Relaxed point defects in SiC (P63mc)

Each is one defect in a periodic cell, named by the atoms that it adds and removes. Nearby atoms may have rearranged, and its site needn't be the most stable one. Unless it was free, the lattice is the bulk crystal's, which may come from another functional.

Mo in place of one Si atom (C48MoSi47, charge -1, atomic moments summing to 2.2 μB), loosely relaxed in r2SCAN:
96
Lattice="0 0 10.0762 9.233 5.3307 0 0 10.6613 0" pbc="T T T"
Si 1.563 2.694 0.004
Si 3.081 5.335 0.003
Si 6.144 5.324 0.004
Si 1.552 7.959 -0.001
Si 3.115 10.67 0.004
Si 6.159 10.661 0.003
Si 7.683 13.319 0.004
C 1.545 2.677 1.894
C 4.617 2.666 1.884
C 0.002 5.332 1.886
C 3.079 5.333 1.89
C 6.148 5.332 1.893
C 1.545 7.996 1.891
C 4.619 7.998 1.886
C 7.697 8.001 1.89
C 3.09 10.661 1.894
C 6.158 10.661 1.89
C 7.692 13.318 1.894
C 0.018 10.67 2.014
Si 0.008 1.782 2.537
Si 3.076 1.777 2.516
Si 1.54 4.448 2.517
Si 4.613 4.443 2.517
Si 7.699 4.444 2.501
Si 3.083 7.105 2.517
Si 6.155 7.105 2.515
Si 1.547 9.777 2.539
Si 4.621 9.771 2.517
Si 7.694 9.778 2.517
Si 6.154 12.436 2.517
Si 9.23 12.439 2.515
C 3.072 1.774 4.413
C 1.536 4.449 4.411
C 4.607 4.436 4.409
C 7.683 4.436 4.424
C 3.082 7.104 4.411
C 6.155 7.106 4.412
C 9.231 7.117 4.439
C 1.546 9.767 4.44
C 4.62 9.768 4.411
C 7.693 9.779 4.41
C 6.145 12.434 4.409
C 9.232 12.439 4.412
Si 1.538 2.674 5.038
Si 4.611 2.663 5.037
Si 3.077 5.33 5.036
Si 6.148 5.324 5.03
Si 1.545 7.99 5.037
Si 4.619 7.993 5.039
Si 7.692 8.005 5.036
Si 3.085 10.657 5.038
Si 6.154 10.662 5.036
Si 9.231 10.665 5.039
Si 7.685 13.324 5.031
Si 9.229 5.328 5.054
C 1.541 2.682 6.916
C 4.614 2.664 6.923
C 3.077 5.331 6.921
C 6.138 5.326 6.91
C 1.55 7.983 6.915
C 4.616 7.995 6.927
C 7.688 8.012 6.914
C 3.092 10.656 6.916
C 6.155 10.661 6.921
C 9.231 10.662 6.927
C 7.681 13.315 6.91
C 0.001 0 6.978
Si 7.652 6.241 7.542
Si 9.231 14.168 7.542
Si 1.581 0.913 7.553
Si 3.081 3.559 7.562
Si 6.154 3.553 7.553
Si 1.542 6.212 7.562
Si 4.611 6.219 7.567
Si 3.077 8.884 7.559
Si 6.151 8.891 7.562
Si 9.232 8.884 7.558
Si 7.691 11.545 7.567
Si 4.622 11.55 7.562
C 1.72 0.995 9.399
C 6.148 3.549 9.443
C 7.52 6.314 9.387
C 9.228 14.015 9.388
C 0 3.553 9.453
C 3.095 3.581 9.453
C 1.548 6.19 9.452
C 4.593 6.221 9.458
C 3.077 8.885 9.454
C 6.135 8.908 9.452
C 7.683 11.528 9.458
C 4.648 11.551 9.453
Mo 9.223 5.324 9.997
Si 4.616 2.665 10.069
Si 4.612 7.993 10.073
Si 7.67 8.025 10.075
Si 9.228 10.66 10.073

Mo in place of one Si atom (C48MoSi47, charge +1, atomic moments summing to 0.9 μB), loosely relaxed in r2SCAN:
96
Lattice="0 0 10.0762 9.233 5.3307 0 0 10.6613 0" pbc="T T T"
Si 1.558 2.707 0.011
Si 4.617 2.667 0.004
Si 0.004 5.333 0.005
Si 3.084 5.331 0.007
Si 6.113 5.327 0.011
Si 1.583 7.952 0.015
Si 4.621 8.001 0.004
Si 7.678 8.056 0.014
Si 3.116 10.658 0.01
Si 6.154 10.665 0.007
Si 7.664 13.288 0.014
C 1.539 2.667 1.891
C 4.616 2.666 1.889
C 0.001 5.332 1.89
C 3.078 5.33 1.891
C 6.148 5.331 1.892
C 1.545 7.991 1.896
C 4.617 7.996 1.89
C 7.694 8.003 1.895
C 3.078 10.661 1.89
C 6.154 10.661 1.891
C 7.688 13.319 1.895
C 9.217 15.973 1.958
Si 3.079 1.778 2.521
Si 1.538 4.449 2.525
Si 4.607 4.439 2.525
Si 7.659 4.423 2.548
Si 3.084 7.102 2.529
Si 6.152 7.109 2.524
Si 9.232 7.131 2.534
Si 1.562 9.758 2.54
Si 4.621 9.77 2.524
Si 7.693 9.781 2.528
Si 6.147 12.432 2.526
Si 9.232 12.435 2.526
C 3.078 1.777 4.412
C 1.538 4.446 4.413
C 4.612 4.44 4.415
C 7.684 4.436 4.434
C 3.08 7.106 4.418
C 6.154 7.107 4.415
C 9.231 7.107 4.425
C 1.54 9.769 4.429
C 4.619 9.771 4.413
C 7.694 9.777 4.417
C 6.151 12.436 4.416
C 9.232 12.438 4.417
Si 1.544 2.673 5.031
Si 4.616 2.666 5.039
Si 0.001 5.331 5.041
Si 3.078 5.331 5.039
Si 6.145 5.331 5.038
Si 1.541 7.988 5.037
Si 4.617 7.996 5.041
Si 7.689 8.002 5.034
Si 3.087 10.662 5.032
Si 6.155 10.661 5.039
Si 7.689 13.318 5.039
Si 9.229 15.988 5.043
C 1.543 2.678 6.915
C 4.619 2.668 6.926
C 0.001 5.331 6.929
C 3.079 5.332 6.925
C 6.145 5.329 6.923
C 1.546 7.991 6.927
C 4.617 7.998 6.928
C 7.693 8.007 6.922
C 3.09 10.659 6.915
C 6.156 10.663 6.924
C 7.687 13.32 6.927
C -0.001 0 6.96
Si 1.572 0.908 7.515
Si 7.666 6.237 7.522
Si 0.001 8.853 7.527
Si 0.004 3.557 7.555
Si 3.085 3.56 7.553
Si 6.155 3.555 7.555
Si 1.543 6.212 7.557
Si 4.611 6.223 7.556
Si 3.083 8.886 7.555
Si 6.152 8.893 7.556
Si 7.694 11.542 7.558
Si 4.624 11.554 7.552
C 1.634 0.953 9.397
C 3.094 3.565 9.45
C 7.594 6.306 9.419
C 0.017 8.749 9.433
C 4.629 11.56 9.449
C 0.006 3.559 9.453
C 6.162 3.559 9.453
C 1.552 6.199 9.452
C 4.603 6.229 9.452
C 3.083 8.889 9.453
C 6.144 8.907 9.451
C 7.692 11.531 9.453
Mo 9.221 15.982 10.015

Mo in place of one Si atom (C92MoSi91, charge +2), relaxed in r2SCAN:
184
Lattice="1.5388 7.996 10.0762 10.7718 7.996 0 -9.233 10.6613 0" pbc="T T T"
Si -1.55 2.728 0.014
Si 1.55 2.728 0.015
Si -3.079 5.343 0.001
Si 0.001 5.349 0.001
Si 3.079 5.343 0.001
Si 6.142 5.324 0.001
Si -4.602 7.988 0.001
Si -1.536 7.997 0
Si 4.603 7.995 0.001
Si 7.635 7.976 0.014
Si -6.095 10.639 0.015
Si -3.064 10.656 0.002
Si 0.003 10.659 0
Si 3.076 10.659 -0.001
Si 6.148 10.665 0.001
Si -4.61 13.329 0.002
Si -1.546 13.316 0.001
Si 1.539 13.317 0.001
Si 4.625 13.316 0
Si -0.047 15.951 0.015
Si 3.126 15.951 0.014
C 1.544 2.672 1.889
C 0 5.333 1.889
C 3.08 5.334 1.888
C -4.615 7.996 1.888
C -1.538 7.996 1.889
C 1.539 7.996 1.888
C 4.613 7.996 1.888
C 7.688 7.997 1.889
C -6.147 10.663 1.89
C -3.073 10.661 1.888
C 0.001 10.66 1.888
C 3.076 10.66 1.887
C 6.153 10.661 1.886
C 9.229 10.667 1.889
C -4.615 13.326 1.886
C -1.538 13.324 1.886
C 1.539 13.325 1.886
C 4.617 13.323 1.886
C 7.691 13.328 1.887
C -3.079 15.991 1.887
C -0.002 15.985 1.889
C 3.081 15.985 1.888
C 1.539 18.657 1.905
Si -1.543 4.457 2.522
Si 1.542 4.458 2.522
Si -3.076 7.108 2.519
Si 0 7.112 2.517
Si 3.075 7.11 2.519
Si 6.141 7.103 2.523
Si -4.601 9.768 2.525
Si -1.536 9.771 2.518
Si 1.539 9.772 2.517
Si 4.613 9.774 2.518
Si 7.684 9.779 2.523
Si 10.772 9.823 2.532
Si -6.146 12.443 2.523
Si -3.075 12.436 2.521
Si 0 12.434 2.518
Si 3.079 12.435 2.518
Si 6.154 12.438 2.52
Si -4.617 15.103 2.518
Si -1.549 15.093 2.524
Si 1.54 15.092 2.523
Si 4.629 15.093 2.524
Si -0.043 17.744 2.533
Si 3.122 17.744 2.533
C 1.539 4.444 4.413
C -0.001 7.107 4.415
C 3.077 7.108 4.416
C -4.615 9.773 4.414
C -1.539 9.772 4.413
C 1.538 9.773 4.416
C 4.616 9.773 4.412
C 7.694 9.773 4.411
C -6.155 12.439 4.411
C -3.077 12.438 4.413
C 0.001 12.44 4.412
C 3.077 12.44 4.412
C 6.155 12.437 4.413
C 9.23 12.438 4.412
C -4.614 15.102 4.411
C -1.538 15.102 4.413
C 1.54 15.104 4.411
C 4.617 15.103 4.413
C 7.692 15.102 4.412
C -3.076 17.768 4.412
C 0 17.769 4.411
C 3.079 17.77 4.411
C 1.539 20.435 4.411
Si -0.003 5.328 5.028
Si -1.544 7.996 5.026
Si 1.538 7.996 5.023
Si 4.62 7.997 5.027
Si -3.077 10.663 5.036
Si -0.003 10.665 5.026
Si 3.078 10.665 5.025
Si 6.153 10.663 5.035
Si 9.227 10.663 5.038
Si -4.614 13.326 5.036
Si -1.539 13.325 5.036
Si 1.539 13.326 5.035
Si 4.617 13.326 5.036
Si 7.69 13.327 5.036
Si -6.151 15.989 5.027
Si -3.076 15.99 5.036
Si 0.001 15.986 5.039
Si 3.079 15.987 5.039
Si 6.155 15.992 5.037
Si -1.542 18.66 5.038
Si 1.54 18.658 5.039
Si 4.623 18.661 5.04
Si 3.083 21.325 5.038
C 1.539 7.998 6.944
C -3.077 10.661 6.925
C 0 10.671 6.922
C 3.079 10.67 6.922
C 6.155 10.661 6.925
C -4.615 13.325 6.923
C -1.538 13.328 6.923
C 1.54 13.329 6.924
C 4.617 13.328 6.924
C 7.693 13.326 6.924
C 10.766 13.323 6.922
C -6.148 15.988 6.922
C -3.076 15.991 6.924
C 0.001 15.992 6.924
C 3.077 15.993 6.924
C 6.153 15.992 6.924
C 9.226 15.99 6.922
C -4.608 18.654 6.922
C -1.536 18.655 6.923
C 1.54 18.656 6.921
C 4.616 18.656 6.924
C 0 21.321 6.923
C 3.077 21.322 6.924
Si -0.023 8.899 7.503
Si 3.101 8.899 7.502
Si -7.693 16.856 7.503
Si 7.694 11.549 7.554
Si -1.545 11.557 7.552
Si 1.539 11.559 7.551
Si 4.623 11.557 7.552
Si -3.077 14.214 7.554
Si 0 14.216 7.556
Si 3.079 14.217 7.556
Si 6.154 14.217 7.554
Si 9.225 14.212 7.55
Si -4.608 16.876 7.551
Si -1.537 16.879 7.556
Si 1.539 16.88 7.557
Si 4.615 16.88 7.555
Si 7.685 16.883 7.552
Si -3.068 19.547 7.552
Si 0.002 19.544 7.554
Si 3.078 19.544 7.555
Si 6.155 19.545 7.554
Si 1.537 22.203 7.551
Si 4.62 22.203 7.551
C 3.154 8.928 9.427
C -1.548 11.559 9.448
C 1.54 11.557 9.449
C 4.626 11.559 9.449
C -3.079 14.214 9.449
C 6.155 14.218 9.45
C 9.228 14.213 9.448
C -4.61 16.878 9.448
C 4.613 16.881 9.45
C 7.681 16.883 9.448
C 10.696 16.925 9.428
C -3.063 19.548 9.45
C 0.004 19.544 9.448
C 3.078 19.544 9.448
C 6.154 19.542 9.448
C -1.538 22.21 9.448
C 1.536 22.198 9.447
C 4.62 22.198 9.446
C 3.078 24.79 9.427
C 0 14.217 9.451
C 3.079 14.218 9.451
C -1.536 16.88 9.451
C 1.538 16.881 9.451
Mo 1.539 7.998 10.018
Si 3.075 15.995 10.075
